Relaxed structures: P21/c Ag2SiS3(001) on P4/nmm BaHBr(001)

1 cell of Ag2SiS3(001) on 2 of BaHBr(001), with [010] along [110]; the film is strained by −3.0% and −3.4% in the plane and +4.5% along its normal. The learned potential PET-MAD placed the film on the substrate, for up to three pairs of terminations. DFT then relaxed up to 6 Å on each side of the interface, with the rest of the substrate held and the rest of the film rigid, and the same atoms of each slab alone.

The interface (16 Ag, 12 Ba, 12 Br, 12 H, 24 S and 8 Si atoms), relaxed in r2SCAN+rVV10:
84
Lattice="4.5178 4.5178 0 -4.5178 4.5178 0 0 0 57.6" pbc="T T F"
Br -2.26 4.52 6.765
Br 2.258 4.52 6.765
Ba 0 2.261 7.939
Ba 0 6.779 7.939
H 0 0 9.35
H 0 4.518 9.35
H 2.254 2.257 9.35
H 2.254 6.775 9.35
Ba -2.264 4.521 10.768
Ba 2.254 4.521 10.768
Br 0 2.259 11.854
Br 0 6.777 11.854
Br -2.259 4.518 14.144
Br 2.259 4.518 14.144
Ba 0 2.259 15.24
Ba 0 6.777 15.24
H 0 0 16.668
H -2.259 2.259 16.668
H 2.259 2.259 16.668
H 0 4.518 16.668
Ba -2.259 4.518 18.096
Ba 2.259 4.518 18.096
Br 0 2.259 19.192
Br 0 6.777 19.192
Br -2.259 4.518 21.482
Br 2.259 4.518 21.482
Ba 0 2.26 22.568
Ba -0.003 6.768 22.56
H -0.004 4.516 23.979
H -2.256 6.766 23.981
H 2.25 6.769 23.978
H -0.001 9.027 23.988
Ba -2.275 4.5 25.39
Ba 2.269 4.513 25.388
Br -0.002 2.253 26.412
Br 0.004 6.738 26.478
Ag -0.079 4.221 28.408
S 2.327 4.317 28.829
S -2.51 4.692 28.933
Ag -1.08 6.709 29.435
S -0.471 2.25 30.416
Si -2.123 3.641 30.703
Si 2.465 5.308 30.661
S 0.833 6.687 31.038
Ag 1.402 2.224 32.007
S 2.779 4.232 32.436
S -1.794 4.688 32.484
Ag -4.023 4.506 33.73
Ag 0.454 4.56 33.673
S 0.161 2.309 34.919
S 0.602 6.805 34.951
Ag 2.659 5.484 35.425
S -1.876 4.921 36.383
Si 1.216 2 36.701
Si -0.463 6.533 36.729
S 2.629 3.612 37.044
Ag -1.905 3.058 38.009
S 0.149 1.73 38.477
S 0.592 6.228 38.512
Ag 0.252 8.545 39.699
Ag 0.295 3.975 39.755
S -2.018 4.318 40.942
S 2.524 3.874 40.969
Ag -0.668 6.341 41.443
S -0.116 1.853 42.407
Si -1.733 3.265 42.728
Si 2.816 4.938 42.743
S 1.199 6.348 43.068
Ag 1.747 1.857 44.034
S 3.102 3.881 44.528
S -1.442 4.326 44.504
Ag 0.788 4.225 45.718
Ag -3.689 4.172 45.775
S 0.522 1.984 47.046
S 0.957 6.461 46.977
Ag 3.015 5.128 47.368
S -1.524 4.589 48.44
Si 1.605 1.689 48.826
Si -0.078 6.161 48.774
S 3.036 3.295 49.02
Ag -1.467 2.471 49.83
S 0.93 5.865 50.587
S 0.679 1.596 50.7
Ag 0.674 8.259 50.875

The strained slab of P21/c Ag2SiS3(001) alone (16 Ag, 24 S and 8 Si atoms), relaxed in r2SCAN+rVV10:
48
Lattice="4.5178 4.5178 0 -4.5178 4.5178 0 0 0 35.84" pbc="T T F"
Ag -0.021 4.392 6.742
S 2.354 4.362 6.948
S -2.423 4.649 7.081
Ag -1.246 6.753 7.81
S -0.453 2.219 8.614
Si 2.462 5.291 8.824
Si -2.096 3.63 8.883
S 0.848 6.692 9.222
Ag 1.376 2.199 10.259
S 2.765 4.215 10.61
S -1.792 4.666 10.678
Ag -4.036 4.474 11.922
Ag 0.441 4.527 11.866
S 0.148 2.277 13.111
S 0.589 6.773 13.143
Ag 2.646 5.452 13.618
S -1.889 4.888 14.575
Si 1.203 1.968 14.893
Si -0.476 6.5 14.921
S 2.616 3.579 15.236
Ag -1.919 3.026 16.201
S 0.136 1.698 16.669
S 0.579 6.196 16.704
Ag 0.282 3.942 17.947
Ag 0.239 8.513 17.891
S -2.031 4.286 19.134
S 2.511 3.841 19.161
Ag -0.68 6.309 19.635
S -0.129 1.821 20.599
Si -1.746 3.232 20.92
Si 2.803 4.906 20.936
S 1.186 6.316 21.26
Ag 1.734 1.825 22.227
S 3.089 3.849 22.72
S -1.455 4.294 22.697
Ag 0.775 4.193 23.911
Ag -3.702 4.14 23.967
S 0.509 1.952 25.238
S 0.944 6.429 25.169
Ag 3.002 5.096 25.56
S -1.537 4.556 26.633
Si 1.592 1.657 27.018
Si -0.091 6.129 26.966
S 3.023 3.263 27.212
Ag -1.48 2.439 28.022
S 0.917 5.833 28.779
S 0.666 1.563 28.893
Ag 0.661 8.227 29.067

The interface (16 Ag, 12 Ba, 12 Br, 12 H, 24 S and 8 Si atoms), relaxed in r2SCAN+rVV10:
84
Lattice="4.5178 4.5178 0 -4.5178 4.5178 0 0 0 57.6" pbc="T T F"
Br -2.26 4.52 6.772
Br 2.258 4.52 6.772
Ba 0 2.261 7.945
Ba 0 6.779 7.945
H 0 0 9.356
H 2.254 2.257 9.357
H 0 4.518 9.356
H 2.254 6.775 9.357
Ba -2.264 4.521 10.774
Ba 2.254 4.521 10.774
Br 0 2.259 11.86
Br 0 6.777 11.86
Br -2.259 4.518 14.15
Br 2.259 4.518 14.15
Ba 0 2.259 15.247
Ba 0 6.777 15.247
H 0 0 16.674
H -2.259 2.259 16.674
H 2.259 2.259 16.674
H 0 4.518 16.674
Ba -2.259 4.518 18.102
Ba 2.259 4.518 18.102
Br 0 2.259 19.198
Br 0 6.777 19.198
Br -2.259 4.518 21.489
Br 2.259 4.518 21.489
Ba -0.003 2.265 22.566
Ba 0 6.773 22.574
H -0.001 0.005 23.994
H -2.256 2.266 23.986
H 2.25 2.261 23.984
H -0.005 4.515 23.985
Ba -2.275 4.53 25.395
Ba 2.268 4.517 25.393
Br -0.003 6.775 26.421
Br 0.003 2.289 26.482
Ag -0.083 4.795 28.411
S 2.323 4.698 28.823
S -2.507 4.323 28.951
Ag -1.079 2.302 29.442
S -0.471 6.776 30.419
Si 2.461 3.716 30.66
Si -2.119 5.383 30.715
S 0.833 2.33 31.043
Ag 1.403 6.806 32.008
S 2.757 4.775 32.441
S -1.77 4.318 32.488
Ag -4.06 4.649 33.677
Ag 0.499 4.595 33.733
S 0.165 6.915 34.922
S 0.606 2.376 34.954
Ag -1.854 5.573 35.429
S 2.646 5.01 36.386
Si -0.458 2.104 36.732
Si 1.22 6.606 36.704
S -1.885 3.7 37.047
Ag 2.617 3.147 38.012
S 0.597 1.8 38.515
S 0.153 6.337 38.48
Ag 0.257 4.116 39.702
Ag 0.3 8.581 39.758
S 2.504 4.407 40.945
S -1.989 3.962 40.972
Ag -0.663 1.913 41.447
S -0.111 6.46 42.41
Si 2.79 3.353 42.731
Si -1.698 5.027 42.747
S 1.203 1.92 43.071
Ag 1.751 6.464 44.038
S -1.412 3.97 44.531
S 3.08 4.415 44.508
Ag -3.725 4.314 45.722
Ag 0.833 4.261 45.778
S 0.518 6.574 46.972
S 0.96 2.046 47.051
Ag -1.503 5.209 47.371
S 3.006 4.672 48.435
Si -0.113 1.765 48.837
Si 1.57 6.251 48.758
S -1.543 3.378 49.024
Ag -1.594 7.073 49.825
S 0.531 5.945 50.551
S 0.79 1.667 50.724
Ag -3.723 3.814 50.872

The strained slab of P21/c Ag2SiS3(001) alone (16 Ag, 24 S and 8 Si atoms), relaxed in r2SCAN+rVV10:
48
Lattice="4.5178 4.5178 0 -4.5178 4.5178 0 0 0 35.84" pbc="T T F"
Ag -0.023 4.6 6.748
S 2.351 4.629 6.939
S -2.42 4.34 7.101
Ag -1.243 2.232 7.818
S -0.451 6.786 8.616
Si 2.459 3.712 8.821
Si -2.088 5.372 8.896
S 0.851 2.301 9.228
Ag 1.375 6.814 10.262
S 2.745 4.774 10.611
S -1.763 4.316 10.683
Ag -4.071 4.643 11.866
Ag 0.488 4.59 11.922
S 0.595 2.371 13.143
S 0.154 6.91 13.111
Ag -1.865 5.567 13.618
S 2.635 5.004 14.575
Si -0.469 2.099 14.921
Si 1.21 6.601 14.894
S -1.895 3.695 15.236
Ag 2.606 3.142 16.202
S 0.586 1.794 16.704
S 0.142 6.332 16.669
Ag 0.246 4.111 17.892
Ag 0.289 8.576 17.947
S 2.493 4.402 19.134
S -2 3.957 19.162
Ag -0.674 1.908 19.636
S -0.122 6.455 20.599
Si 2.779 3.348 20.921
Si -1.709 5.022 20.936
S 1.192 1.915 21.261
Ag 1.74 6.459 22.227
S -1.423 3.965 22.721
S 3.069 4.41 22.697
Ag -3.736 4.309 23.911
Ag 0.822 4.256 23.967
S 0.95 2.041 25.241
S 0.508 6.569 25.161
Ag -1.514 5.204 25.561
S 2.996 4.667 26.624
Si 1.559 6.246 26.948
Si -0.124 1.76 27.026
S -1.554 3.373 27.213
Ag -1.605 7.068 28.014
S 0.52 5.94 28.741
S 0.779 1.662 28.913
Ag -3.733 3.809 29.061
